Relaxed surfaces of Cd4TeSe3 (P-43m)

Miller indices refer to the conventional cell with roughly a = 6.3 Å. A slab's termination, or an adsorbate's site, needn't be the most stable one. Unless it was free, the lattice is the bulk crystal's, which may come from another functional.

A (110) slab (12 Cd, 9 Se and 3 Te atoms), relaxed in r2SCAN+rVV10 with the first 8 atoms held:
24
Lattice="6.2056 0 0 0 8.776 0 0 0 25.4279" pbc="T T F"
Cd 1.606 4.388 11.578
Cd 1.606 0 11.734
Se 3.103 2.194 11.656
Se 3.103 6.582 11.656
Se 0 0 13.85
Cd 4.599 2.116 13.85
Te 0 4.388 13.85
Cd 4.599 6.66 13.85
Se 3.23 2.267 7.12
Se 3.23 6.509 7.12
Cd 2.145 0 7.718
Cd 1.911 4.388 7.802
Te 6.191 0 9.45
Cd 4.545 2.269 9.396
Cd 4.545 6.507 9.396
Se 6.157 4.388 9.501
Se 3.035 2.166 15.989
Se 3.035 6.61 15.989
Cd 1.459 0 16.119
Cd 1.569 4.388 16.206
Cd 5.034 2.237 17.647
Cd 5.034 6.539 17.647
Se 0.067 4.388 18.361
Te 0.13 0 18.578

A (100) slab (12 Cd, 9 Se and 3 Te atoms), relaxed in r2SCAN+rVV10 with the first 14 atoms held:
24
Lattice="6.2056 0 0 0 6.2056 0 0 0 32.9968" pbc="T T F"
Te 0 0 11.789
Se 3.103 3.103 11.789
Cd 1.606 1.606 13.396
Cd 4.599 4.599 13.396
Se 3.103 0 14.892
Se 0 3.103 14.892
Cd 4.599 1.606 16.388
Cd 1.606 4.599 16.388
Te 0 0 17.995
Se 3.103 3.103 17.995
Cd 1.606 1.606 19.601
Cd 4.599 4.599 19.601
Se 3.103 0 21.098
Se 0 3.103 21.098
Cd 4.716 4.716 8.514
Se 2.92 0.178 8.618
Se 0.178 2.92 8.618
Cd 4.589 1.616 10.159
Cd 1.616 4.589 10.159
Cd 4.664 1.545 22.611
Cd 1.545 4.664 22.611
Se 3.332 3.332 24.104
Cd 1.606 1.606 24.371
Te 5.957 5.957 24.414

A (331) slab (32 Cd, 24 Se and 8 Te atoms), relaxed in r2SCAN+rVV10 with the first 27 atoms held:
64
Lattice="8.776 0 0 4.388 19.1269 0 0 0 24.7647" pbc="T T F"
Cd 2.272 2.463 10.088
Cd 6.504 2.463 10.088
Cd 4.388 12.116 10.189
Se 4.388 4.027 10.456
Te 8.776 4.027 10.456
Se 6.582 13.59 10.456
Se 10.97 13.59 10.456
Cd 2.272 8.503 11.512
Cd 6.504 8.503 11.512
Cd 8.776 18.192 11.461
Cd 4.388 18.156 11.613
Se 2.194 0.503 11.88
Se 6.582 0.503 11.88
Se 4.388 10.067 11.88
Te 8.776 10.067 11.88
Cd 4.388 5.105 12.885
Cd 6.504 14.543 12.935
Cd 11.048 14.543 12.935
Cd 8.776 5.069 13.036
Se 2.194 6.543 13.304
Se 6.582 6.543 13.304
Se 4.388 16.107 13.304
Te 8.776 16.107 13.304
Cd 4.388 11.145 14.308
Cd 2.116 1.456 14.359
Cd 6.66 1.456 14.359
Cd 8.776 11.109 14.46
Se 8.776 11.376 7.449
Te 4.388 11.566 7.365
Se 2.272 1.905 7.47
Se 6.504 1.905 7.47
Cd 4.388 0.502 7.829
Cd 8.776 0.786 7.813
Cd 6.608 10.094 7.898
Cd 10.945 10.094 7.898
Te 4.388 17.287 8.761
Se 2.246 7.66 8.862
Se 6.53 7.66 8.862
Se 8.776 17.229 8.856
Cd 4.388 6.228 9.218
Cd 8.776 6.442 9.265
Cd 6.639 15.866 9.377
Cd 10.913 15.866 9.377
Cd 8.776 12.127 10.001
Se 8.776 3.017 14.625
Se 6.581 12.584 14.605
Se 10.971 12.584 14.605
Te 4.388 3.034 14.687
Cd 2.144 7.774 15.881
Cd 6.632 7.774 15.881
Cd 4.388 17.289 15.924
Cd 8.776 17.43 15.993
Se 8.776 9.218 16.189
Se 6.535 18.755 16.162
Se 11.017 18.755 16.162
Te 4.388 9.323 16.362
Cd 8.776 4.661 16.681
Cd 6.622 14.234 16.657
Cd 10.931 14.234 16.657
Cd 4.388 4.876 16.808
Se 8.776 15.273 17.549
Se 2.127 5.746 17.603
Se 6.649 5.746 17.603
Te 4.388 15.22 17.848

A (110) slab (24 Cd, 18 Se and 6 Te atoms), relaxed in r2SCAN+rVV10:
48
Lattice="8.776 0 0 0 12.4112 0 0 0 27.6998" pbc="T T F"
Se 2.272 9.252 7.173
Se 6.504 9.252 7.173
Cd 0 10.173 7.826
Cd 4.388 10.456 7.941
Te 0 5.967 9.081
Se 4.388 6.093 9.208
Te 0 0.205 9.294
Cd 2.252 7.594 9.292
Cd 6.524 7.594 9.292
Se 4.388 0.134 9.558
Cd 2.255 1.435 10.276
Cd 6.521 1.435 10.276
Se 2.146 9.36 11.448
Se 6.63 9.36 11.448
Cd 4.388 4.901 11.46
Cd 0 4.926 11.596
Cd 4.388 10.747 11.676
Cd 0 10.926 11.676
Se 2.196 3.37 11.913
Se 6.58 3.37 11.913
Cd 2.097 7.957 13.666
Cd 6.679 7.957 13.666
Se 0 0.121 13.815
Te 4.388 0.134 13.825
Se 0 6.327 13.885
Te 4.388 6.34 13.875
Cd 2.097 1.751 14.034
Cd 6.679 1.751 14.034
Se 2.196 9.576 15.786
Se 6.58 9.576 15.786
Cd 4.388 4.542 16.024
Cd 0 4.72 16.024
Cd 0 11.132 16.104
Cd 4.388 11.106 16.239
Se 2.146 3.154 16.252
Se 6.63 3.154 16.252
Cd 2.255 7.641 17.424
Cd 6.521 7.641 17.424
Se 4.388 6.339 18.141
Cd 2.252 1.388 18.408
Cd 6.524 1.388 18.408
Te 0 6.41 18.406
Se 4.388 12.299 18.491
Te 0 12.173 18.619
Cd 4.388 4.25 19.759
Cd 0 3.968 19.873
Se 2.272 3.046 20.527
Se 6.504 3.046 20.527
